Relaxed surfaces of CaSn4Te5 (R-3m)

Miller indices refer to the conventional cell with roughly a = 4.5 Å, c = 55.0 Å. A slab's termination, or an adsorbate's site, needn't be the most stable one. Unless it was free, the lattice is the bulk crystal's, which may come from another functional.

A (10-17) slab (6 Ca, 24 Sn and 30 Te atoms), relaxed in r2SCAN+rVV10:
60
Lattice="4.4976 0 0 0 41.1174 0 0 0 25.5014" pbc="T T F"
Te 0 24.692 7.399
Sn 2.249 26.64 7.757
Te 0 29.336 8.121
Sn 0 6.606 8.367
Te 2.249 8.566 8.42
Sn 2.249 31.355 8.612
Sn 0 11.06 8.955
Te 2.249 13.146 8.988
Te 0 33.811 8.985
Ca 0 15.316 9.515
Ca 2.249 35.92 9.464
Te 2.249 17.492 9.611
Te 0 38.16 9.612
Sn 0 19.732 9.953
Sn 2.249 40.31 10.049
Te 2.249 22.022 10.159
Sn 0 24.158 10.239
Te 0 1.567 10.301
Sn 2.249 3.486 10.845
Te 2.249 26.502 10.761
Sn 0 28.632 10.942
Te 0 6.015 11.219
Sn 2.249 8.112 11.523
Te 2.249 30.983 11.638
Te 0 10.432 11.808
Sn 0 33.16 11.913
Sn 2.249 12.526 12.325
Te 2.249 35.437 12.548
Te 0 14.865 12.607
Ca 2.249 17.115 12.751
Ca 0 37.674 12.751
Te 0 19.365 12.895
Te 2.249 39.91 12.953
Sn 2.249 21.704 13.177
Sn 0 1.07 13.589
Te 0 23.798 13.693
Te 2.249 3.247 13.864
Sn 2.249 26.118 13.979
Te 0 28.214 14.282
Sn 0 5.598 14.56
Te 2.249 7.728 14.741
Sn 2.249 30.743 14.656
Te 0 32.663 15.2
Sn 0 10.071 15.263
Te 2.249 12.208 15.342
Sn 0 14.498 15.548
Sn 2.249 35.037 15.452
Te 2.249 16.738 15.891
Te 0 37.187 15.889
Ca 0 18.914 15.986
Ca 2.249 39.427 16.038
Te 0 0.419 16.517
Te 2.249 21.084 16.514
Sn 0 23.169 16.547
Sn 2.249 2.874 16.89
Te 2.249 25.663 17.081
Sn 0 27.624 17.134
Te 0 4.894 17.381
Sn 2.249 7.59 17.745
Te 0 9.537 18.102

A (0001) slab (2 Ca, 8 Sn and 10 Te atoms), relaxed in r2SCAN+rVV10 with the first 10 atoms held:
20
Lattice="4.4976 0 0 0 7.7901 0 0 0 33.4607" pbc="T T F"
Te 0 0 13.02
Te 2.249 3.895 13.02
Sn 0 2.597 14.856
Sn 2.249 6.492 14.856
Te 2.249 1.298 16.739
Te 0 5.193 16.739
Ca 0 0 18.566
Ca 2.249 3.895 18.566
Te 0 2.597 20.394
Te 2.249 6.492 20.394
Sn 0 0.081 7.92
Te 0 2.587 9.343
Te 2.249 6.491 9.346
Sn 2.249 1.372 11.016
Sn 0 5.262 11.391
Sn 0 5.096 22.057
Sn 2.249 1.214 22.463
Te 0 0.001 24.139
Te 2.249 3.902 24.113
Sn 0 2.515 25.53

A (0001) slab (2 Ca, 8 Sn and 10 Te atoms), relaxed in r2SCAN+rVV10:
20
Lattice="4.4976 0 0 0 7.7901 0 0 0 33.4607" pbc="T T F"
Te 0 7.706 7.503
Sn 0 2.203 9.219
Sn 2.249 6.578 9.166
Te 2.249 1.224 11.018
Te 0 5.187 11.247
Sn 2.249 3.955 12.989
Sn 0 7.572 12.989
Te 0 2.617 14.922
Te 2.249 6.483 14.857
Ca 2.249 1.298 16.73
Ca 0 5.193 16.73
Te 0 7.77 18.538
Te 2.249 3.904 18.604
Sn 0 2.815 20.472
Sn 2.249 6.431 20.472
Te 0 5.2 22.214
Te 2.249 1.373 22.443
Sn 0 0.394 24.242
Sn 2.249 3.809 24.295
Te 0 2.681 25.958

A (1 0 -1 10) slab (6 Ca, 24 Sn and 30 Te atoms), relaxed in r2SCAN+rVV10 with the first 20 atoms held:
60
Lattice="4.4976 0 0 0 22.5529 0 0 0 30.9704" pbc="T T F"
Te 0 0.001 13.883
Ca 2.249 2.242 13.893
Te 0 4.484 13.902
Sn 2.249 6.771 13.88
Te 0 9.02 13.885
Sn 2.249 11.27 13.888
Te 0 13.519 13.893
Sn 2.249 15.767 13.897
Te 0 18.018 13.901
Sn 2.249 20.266 13.906
Te 2.249 2.243 17.068
Ca 0 4.485 17.078
Te 2.249 6.727 17.087
Sn 0 9.014 17.065
Te 2.249 11.262 17.07
Sn 0 13.513 17.073
Te 2.249 15.761 17.078
Sn 0 18.01 17.082
Te 2.249 20.26 17.086
Sn 0 22.509 17.091
Te 0 4.535 7.549
Te 0 18.115 7.546
Te 0 22.54 7.513
Te 0 9.037 7.561
Te 0 13.547 7.561
Sn 2.249 2.213 7.685
Sn 2.249 6.706 7.692
Sn 2.249 11.202 7.682
Sn 2.249 15.713 7.654
Ca 2.249 20.316 7.679
Sn 0 4.574 10.572
Sn 0 9.069 10.577
Te 2.249 11.29 10.644
Sn 0 13.568 10.556
Te 2.249 15.795 10.632
Sn 0 18.072 10.559
Te 2.249 2.251 10.653
Te 2.249 6.788 10.655
Ca 0 22.543 10.666
Te 2.249 20.31 10.767
Te 0 8.97 20.204
Te 0 4.476 20.317
Ca 2.249 6.737 20.305
Te 0 13.485 20.339
Te 0 17.99 20.326
Te 0 22.492 20.315
Sn 2.249 2.153 20.398
Sn 2.249 11.208 20.411
Sn 2.249 15.712 20.415
Sn 2.249 20.211 20.393
Sn 0 0.021 23.278
Sn 0 4.514 23.286
Ca 0 8.964 23.291
Sn 0 13.567 23.316
Sn 0 18.078 23.289
Te 2.249 2.193 23.421
Te 2.249 11.165 23.425
Te 2.249 15.733 23.409
Te 2.249 20.243 23.409
Te 2.249 6.74 23.458
